Relaxed surfaces of GdNiSb2 (P4/nmm)

Miller indices refer to the conventional cell with roughly a = 4.4 Å, c = 9.5 Å. A slab's termination, or an adsorbate's site, needn't be the most stable one. Unless it was free, the lattice is the bulk crystal's, which may come from another functional.

A (112) slab (6 Gd, 6 Ni and 12 Sb atoms, net moment 0.3 μB), relaxed in RPBE with the first 12 atoms held:
24
Lattice="6.237 0 0 0 11.512 0 0 0 23.2835" pbc="T T F"
Sb 3.088 4.912 6.041
Ni 1.717 9.599 6.853
Sb 3.304 7.749 6.996
Gd 6.227 4.431 7.083
Sb 0 10.106 8.498
Gd 3.119 10.914 9.019
Sb 1.559 2.377 9.081
Sb 4.678 2.377 9.081
Gd 3.119 5.352 9.144
Ni 1.559 8.133 9.081
Ni 4.678 8.133 9.081
Sb 0 6.16 9.664
Sb 3.123 8.416 11.091
Sb 4.671 0.881 11.643
Gd 0.03 9.341 11.555
Sb 1.62 0.817 11.686
Gd 0.093 3.725 11.735
Ni 1.428 6.523 11.719
Ni 4.904 6.661 11.755
Sb 3.27 4.648 12.347
Ni 1.559 5.447 13.953
Sb 5.897 7.021 14.135
Gd 2.876 7.703 14.116
Sb 0.568 9.793 14.584
